Relaxed surfaces of AsS (Pbcn)

Miller indices refer to the conventional cell with roughly a = 7.6 Å, b = 10.6 Å, c = 18.5 Å. A slab's termination, or an adsorbate's site, needn't be the most stable one. Unless it was free, the lattice is the bulk crystal's, which may come from another functional.

A (010) slab (32 As and 32 S atoms), relaxed in r2SCAN+rVV10:
64
Lattice="7.4808 0 0 0 18.4633 0 0 0 21.9866" pbc="T T F"
As 4.651 3.735 6.894
As 2.83 5.497 6.894
As 0.957 3.806 7.044
As 6.524 5.426 7.044
S 6.64 0.749 7.247
S 2.739 0.909 7.179
S 4.742 8.323 7.179
S 0.841 8.483 7.247
As 6.453 9.89 7.311
As 1.028 17.805 7.311
As 2.766 10.982 7.52
As 4.715 16.713 7.52
S 1.023 12.468 7.598
S 6.458 15.227 7.598
S 4.61 12.301 7.782
S 2.871 15.394 7.782
S 4.609 3.049 9.034
S 2.872 6.182 9.034
S 1.018 3.211 9.206
S 6.462 6.021 9.206
As 2.768 1.698 9.288
As 4.713 7.534 9.288
As 6.473 0.63 9.482
As 1.008 8.601 9.482
S 6.631 10.036 9.54
S 0.85 17.659 9.54
S 2.729 10.163 9.623
S 4.751 17.532 9.623
As 0.956 13.04 9.771
As 6.525 14.655 9.771
As 4.652 12.965 9.938
As 2.829 14.73 9.938
As 6.569 3.734 12.049
As 0.912 5.498 12.049
As 2.785 3.809 12.215
As 4.696 5.423 12.215
S 4.59 0.805 12.446
S 1.011 0.931 12.363
S 6.47 8.3 12.363
S 2.891 8.427 12.446
As 4.748 9.862 12.504
As 2.732 17.833 12.504
As 0.973 10.929 12.698
As 6.508 16.766 12.698
S 2.722 12.443 12.781
S 4.759 15.252 12.781
S 6.612 12.281 12.952
S 0.869 15.414 12.952
S 6.611 3.069 14.205
S 0.869 6.162 14.205
S 2.717 3.236 14.389
S 4.764 5.995 14.389
As 0.975 1.75 14.467
As 6.506 7.482 14.467
As 4.768 0.658 14.675
As 2.712 8.574 14.675
S 4.581 9.98 14.74
S 2.899 17.715 14.74
S 1.002 10.141 14.808
S 6.479 17.554 14.808
As 2.784 13.037 14.942
As 4.697 14.657 14.942
As 6.571 12.967 15.093
As 0.91 14.728 15.093

A (021) slab (96 As and 96 S atoms), relaxed in r2SCAN+rVV10 with the first 100 atoms held:
192
Lattice="7.4808 0 0 0 38.3477 0 0 0 30.5636" pbc="T T F"
S 2.872 10.31 11.363
S 0.868 29.484 11.363
As 1.02 3.286 11.46
As 2.721 22.46 11.46
S 6.468 10.206 11.557
S 4.753 29.38 11.557
As 4.713 2.277 11.92
As 6.509 21.451 11.92
S 4.609 7.323 12.199
S 6.613 26.497 12.199
S 1.013 7.513 12.311
S 2.727 26.687 12.311
S 6.468 0.856 12.402
S 4.753 20.03 12.402
S 2.872 1.045 12.514
S 0.868 20.219 12.514
As 2.768 6.092 12.794
As 0.972 25.266 12.794
S 2.727 17.337 13.157
S 1.013 36.51 13.157
As 6.461 5.083 13.254
As 4.76 24.257 13.254
S 6.613 17.233 13.351
S 4.609 36.407 13.351
As 0.972 15.872 13.482
As 2.768 35.046 13.482
As 4.76 14.771 13.613
As 6.461 33.944 13.613
S 0.841 3.723 13.664
S 2.899 22.897 13.664
S 4.742 3.593 13.761
S 6.479 22.767 13.761
S 6.479 13.234 13.954
S 2.899 13.396 13.969
S 4.742 32.408 13.954
S 0.841 32.569 13.969
As 0.909 10.481 14.439
As 2.832 29.655 14.439
As 4.7 10.443 14.602
As 6.521 29.617 14.602
As 6.521 0.871 14.657
As 4.7 20.045 14.657
As 2.832 0.988 14.776
As 0.909 20.162 14.776
As 6.572 8.775 14.917
As 4.649 27.949 14.917
As 2.781 8.893 15.037
As 0.96 28.066 15.037
As 2.781 18.495 15.091
As 0.96 37.668 15.091
As 6.572 18.456 15.254
As 4.649 37.63 15.254
S 4.581 15.542 15.724
S 1.001 15.703 15.739
S 6.64 34.716 15.724
S 2.739 34.877 15.739
S 1.001 6.17 15.932
S 2.739 25.344 15.932
S 4.581 6.04 16.029
S 6.64 25.214 16.029
As 2.721 14.167 16.08
As 1.02 33.341 16.08
As 6.509 13.066 16.211
As 4.713 32.239 16.211
S 0.868 11.704 16.342
S 2.872 30.878 16.342
As 2.721 4.681 16.439
As 1.02 23.854 16.439
S 4.753 11.601 16.536
S 6.468 30.775 16.536
As 6.509 3.671 16.9
As 4.713 22.845 16.9
S 6.613 8.718 17.179
S 4.609 27.892 17.179
S 2.727 8.907 17.291
S 1.013 28.081 17.291
S 4.753 2.251 17.382
S 6.468 21.425 17.382
S 0.868 2.44 17.494
S 2.872 21.614 17.494
As 0.972 7.487 17.773
As 2.768 26.661 17.773
S 1.013 18.731 18.137
S 2.727 37.905 18.137
As 4.76 6.478 18.234
As 6.461 25.652 18.234
S 4.609 18.628 18.331
S 6.613 37.802 18.331
As 2.768 17.267 18.462
As 0.972 36.441 18.462
S 2.899 5.118 18.644
As 6.461 16.165 18.593
S 0.841 24.292 18.644
As 4.76 35.339 18.593
S 6.479 4.988 18.741
S 4.742 24.162 18.741
S 4.742 14.629 18.933
S 0.841 14.79 18.949
S 6.479 33.803 18.933
S 2.899 33.964 18.949
As 6.619 1.049 7.121
As 4.602 20.223 7.121
S 2.851 18.764 7.398
S 6.466 18.847 7.425
S 0.89 37.938 7.398
S 4.756 38.021 7.425
S 0.998 15.987 8.172
S 2.743 35.161 8.172
S 4.615 15.931 8.427
S 6.606 35.105 8.427
As 2.775 14.59 8.521
As 0.965 33.764 8.521
As 6.444 13.436 8.667
As 4.778 32.609 8.667
S 4.739 11.873 8.977
S 0.83 12.065 8.982
S 6.482 31.047 8.977
S 2.911 31.239 8.982
S 6.751 1.997 9.082
S 4.47 21.171 9.082
As 2.83 9.083 9.48
As 0.91 28.257 9.48
As 6.525 9.055 9.635
As 6.521 18.769 9.637
As 2.842 18.927 9.62
As 4.696 28.229 9.635
As 4.7 37.943 9.637
As 0.898 38.101 9.62
As 4.653 7.387 9.951
As 0.942 17.22 10.045
As 6.569 26.56 9.951
As 2.799 36.394 10.045
As 0.954 7.492 10.068
As 2.786 26.666 10.068
As 4.619 17.228 10.275
As 6.602 36.402 10.275
S 6.635 14.205 10.764
S 2.732 14.366 10.775
S 4.587 33.379 10.764
S 1.008 33.54 10.775
S 2.742 4.78 10.96
S 0.998 23.954 10.96
S 6.62 4.611 11.065
As 1.025 12.828 11.082
S 4.601 23.785 11.065
As 2.715 32.002 11.082
As 4.712 11.683 11.213
As 6.509 30.857 11.213
As 2.837 11.875 19.402
As 0.903 31.049 19.402
As 4.695 2.269 19.627
As 6.547 11.841 19.585
As 6.526 21.442 19.627
As 4.675 31.015 19.585
As 0.91 2.367 19.742
As 2.83 21.541 19.742
As 4.658 10.17 19.831
As 6.563 29.344 19.831
As 0.974 10.269 20.031
As 2.766 29.443 20.031
As 2.786 0.708 20.064
As 0.954 19.882 20.064
As 6.568 0.68 20.218
As 4.654 19.854 20.218
S 6.631 16.921 20.707
S 2.743 17.092 20.719
S 4.59 36.095 20.707
S 0.997 36.266 20.719
S 2.798 7.489 20.973
S 6.644 7.475 20.965
As 1.027 15.578 21.042
S 4.577 26.649 20.965
S 0.943 26.663 20.973
As 2.714 34.752 21.042
As 4.726 14.441 21.178
As 6.495 33.615 21.178
S 2.888 13.088 21.304
S 0.852 32.262 21.304
As 0.99 6.137 21.407
As 2.751 25.311 21.407
S 6.464 12.973 21.524
S 4.757 32.147 21.524
S 4.647 10.099 22.104
S 6.574 29.273 22.104
S 1.08 10.306 22.289
S 2.66 29.48 22.289
As 2.841 8.887 22.744
As 0.899 28.061 22.744
As 6.56 8.046 23.103
As 4.661 27.22 23.103
S 0.738 6.547 23.611
S 3.003 25.721 23.611
